Relaxed crystal structures

ZnBeS2 (I-42d), relaxed in r2SCAN:
{"group": "I-42d", "cell": {"a": 5.152, "c": 10.127}, "sites": [["Zn", "4a", 0, 0, 0], ["Be", "4b", 0, 0, 0.5], ["S", "8d", 0.2839, 0.25, 0.125]]}

ZnBeS2 (P-4m2), relaxed in r2SCAN:
{"group": "P-4m2", "cell": {"a": 3.608, "c": 5.19}, "sites": [["Zn", "1a", 0, 0, 0], ["Be", "1c", 0.5, 0.5, 0.5], ["S", "2g", 0, 0.5, 0.2772]]}

Zn2SeS (R3m), relaxed in r2SCAN:
{"group": "R3m", "cell": {"a": 3.908, "c": 19.164}, "sites": [["Zn", "3a", 0, 0, 0], ["S", "3a", 0, 0, 0.1216], ["Zn", "3a", 0, 0, 0.4926], ["Se", "3a", 0, 0, 0.6207]]}

ZnBeS2 (R3m), relaxed in r2SCAN:
{"group": "R3m", "cell": {"a": 3.629, "c": 17.867}, "sites": [["Zn", "3a", 0, 0, 0], ["S", "3a", 0, 0, 0.1297], ["Be", "3a", 0, 0, 0.4994], ["S", "3a", 0, 0, 0.6162]]}

Zn5SeS4 (I-4), relaxed in r2SCAN:
{"group": "I-4", "cell": {"a": 8.606, "c": 5.444}, "sites": [["Se", "2a", 0, 0, 0], ["S", "8g", 0.4005, 0.1977, 0.0001], ["Zn", "8g", 0.2059, 0.1036, 0.2603], ["Zn", "2c", 0, 0.5, 0.25]]}

Zn4SeS3 (I-42m), relaxed in r2SCAN:
{"group": "I-42m", "cell": {"a": 5.458, "c": 10.911}, "sites": [["Se", "2a", 0, 0, 0], ["S", "2b", 0, 0, 0.5], ["S", "4d", 0, 0.5, 0.25], ["Zn", "8i", 0.2581, 0.2581, 0.1282]]}
